Relaxed structures: Im-3m Mo(110) on I41/amd HfSiO4(110)

8 cells of Mo(110) on 2 of HfSiO4(110), with [1-1-1] along [1-1-1]; the film is strained by +1.1% and −2.5% in the plane and +0.5% along its normal. The learned potential PET-MAD placed the film on the substrate, for up to three pairs of terminations. DFT then relaxed up to 6 Å on each side of the interface, with the rest of the substrate held and the rest of the film rigid, and the same atoms of each slab alone.

The interface (Hf16Mo48O64Si16), relaxed in r2SCAN+rVV10:
144
Lattice="5.5123 0 0 0.9373 10.0304 0 0 0 44.8" pbc="T T F"
O 4.168 1.078 6.922
O 4.587 3.926 6.907
O 1.88 6.093 6.922
O 2.3 8.941 6.907
Si 4.37 2.507 7.704
Si 2.082 7.522 7.704
Hf 5.979 5.013 7.965
Hf 3.692 10.029 7.965
O 3.02 2.213 8.656
O 5.704 2.814 8.674
O 0.733 7.228 8.656
O 3.417 7.83 8.674
O 1.317 0.427 9.35
O 4.542 5.442 9.35
O 1.898 4.593 9.36
O 5.123 9.609 9.36
Si 5.511 0.001 10.205
Hf 1.612 2.509 10.172
Si 3.224 5.016 10.205
Hf 4.837 7.524 10.172
O 5.381 1.361 11.061
O 3.36 3.653 11.056
O 3.093 6.377 11.061
O 1.073 8.668 11.056
O 2.62 1.363 11.649
O 5.845 6.379 11.649
O 0.606 3.65 11.652
O 3.83 8.666 11.652
Si 2.756 0 12.514
Hf 4.368 2.508 12.514
Si 0.469 5.015 12.514
Hf 2.081 7.523 12.514
O 4.06 0.442 13.372
O 4.677 4.574 13.372
O 1.773 5.457 13.372
O 2.389 9.589 13.372
O 0.308 2.066 13.974
O 2.916 2.949 13.974
O 3.533 7.081 13.974
O 6.141 7.965 13.974
Hf 0 0 14.832
Si 1.612 2.508 14.832
Hf 3.225 5.015 14.832
Si 4.837 7.523 14.832
O 1.752 1.138 15.69
O 1.473 3.877 15.69
O 4.976 6.153 15.69
O 4.698 8.893 15.69
O 4.508 1.138 16.293
O 4.229 3.877 16.293
O 2.22 6.153 16.293
O 1.942 8.893 16.293
Hf 2.756 0 17.151
Si 4.368 2.508 17.151
Hf 0.469 5.015 17.151
Si 2.081 7.523 17.151
O 3.064 2.066 18.009
O 5.672 2.949 18.009
O 0.777 7.081 18.009
O 3.385 7.965 18.009
O 1.304 0.442 18.611
O 1.921 4.574 18.611
O 4.529 5.457 18.611
O 5.146 9.589 18.611
Si 0 0 19.469
Hf 1.612 2.508 19.469
Si 3.225 5.015 19.469
Hf 4.837 7.523 19.469
O 5.371 1.364 20.33
O 3.373 3.644 20.321
O 3.076 6.386 20.321
O 1.079 8.667 20.33
O 2.613 1.362 20.942
O 0.629 3.65 20.946
O 5.82 6.381 20.946
O 3.837 8.668 20.942
Si 2.756 0 21.807
Hf 4.379 2.512 21.79
Si 0.469 5.015 21.81
Hf 2.071 7.519 21.79
O 4.674 4.544 22.649
O 1.775 5.487 22.649
O 4.028 0.461 22.701
O 2.422 9.57 22.701
O 0.347 2.006 23.225
O 6.102 8.025 23.225
O 2.961 2.933 23.261
O 3.488 7.099 23.261
Hf 0 0.001 24.084
Si 1.626 2.522 24.088
Hf 3.225 5.016 24.121
Si 4.823 7.51 24.088
O 1.408 3.959 24.785
O 5.04 6.074 24.786
O 1.766 1.198 25.053
O 4.682 8.835 25.052
Mo 0.39 1.246 26.834
Mo 3.305 1.363 26.784
Mo 3.143 8.671 26.783
Mo 6.057 8.789 26.834
Mo 1.398 3.864 26.881
Mo 5.05 6.171 26.882
Mo 4.124 3.712 27.005
Mo 2.323 6.322 27.005
Mo 1.399 0.003 29.023
Mo 4.111 0.003 29.023
Mo 2.294 2.5 29.069
Mo 5.085 2.504 29.1
Mo 3.223 5.018 29.128
Mo 5.979 5.018 29.125
Mo 1.362 7.532 29.099
Mo 4.153 7.536 29.069
Mo 0.465 1.245 31.306
Mo 3.214 1.254 31.299
Mo 1.386 3.761 31.329
Mo 4.143 3.757 31.323
Mo 2.303 6.278 31.323
Mo 5.061 6.274 31.329
Mo 3.233 8.781 31.299
Mo 5.982 8.79 31.306
Mo 1.376 0.003 33.551
Mo 4.133 0.003 33.551
Mo 2.3 2.51 33.551
Mo 5.056 2.51 33.551
Mo 3.223 5.018 33.551
Mo 5.979 5.018 33.551
Mo 1.39 7.525 33.551
Mo 4.146 7.525 33.551
Mo 0.464 1.255 35.785
Mo 3.22 1.255 35.785
Mo 1.387 3.763 35.785
Mo 4.143 3.763 35.785
Mo 2.311 6.271 35.785
Mo 5.067 6.271 35.785
Mo 3.234 8.778 35.785
Mo 5.99 8.778 35.785
Mo 1.381 0.004 37.924
Mo 4.137 0.004 37.924
Mo 2.304 2.512 37.924
Mo 5.06 2.512 37.924
Mo 0.471 5.019 37.924
Mo 3.227 5.019 37.924
Mo 1.395 7.527 37.924
Mo 4.151 7.527 37.924

The strained slab of Im-3m Mo(110) alone (Mo48), relaxed in r2SCAN+rVV10:
48
Lattice="5.5123 0 0 0.9373 10.0304 0 0 0 24" pbc="T T F"
Mo 0.452 1.262 6.48
Mo 3.208 1.262 6.48
Mo 1.375 3.77 6.48
Mo 4.132 3.77 6.48
Mo 2.299 6.277 6.48
Mo 5.055 6.277 6.48
Mo 3.222 8.785 6.48
Mo 5.978 8.785 6.48
Mo 1.368 0.009 8.618
Mo 4.124 0.009 8.618
Mo 2.292 2.516 8.618
Mo 5.048 2.516 8.618
Mo 3.215 5.024 8.618
Mo 5.971 5.024 8.618
Mo 1.382 7.531 8.618
Mo 4.138 7.531 8.618
Mo 0.452 1.263 10.858
Mo 3.208 1.263 10.858
Mo 1.375 3.77 10.858
Mo 4.131 3.77 10.858
Mo 2.299 6.278 10.858
Mo 5.055 6.278 10.858
Mo 3.222 8.786 10.858
Mo 5.978 8.786 10.858
Mo 1.367 0.009 13.11
Mo 4.124 0.009 13.11
Mo 2.291 2.517 13.11
Mo 5.047 2.517 13.11
Mo 3.214 5.024 13.11
Mo 5.97 5.024 13.11
Mo 1.381 7.532 13.11
Mo 4.137 7.532 13.11
Mo 0.455 1.262 15.344
Mo 3.211 1.262 15.344
Mo 1.378 3.769 15.344
Mo 4.134 3.769 15.344
Mo 2.301 6.277 15.344
Mo 5.058 6.277 15.344
Mo 3.225 8.785 15.344
Mo 5.981 8.785 15.344
Mo 1.372 0.011 17.483
Mo 4.128 0.011 17.483
Mo 2.295 2.518 17.483
Mo 5.051 2.518 17.483
Mo 3.218 5.026 17.483
Mo 5.974 5.026 17.483
Mo 1.386 7.534 17.483
Mo 4.142 7.534 17.483
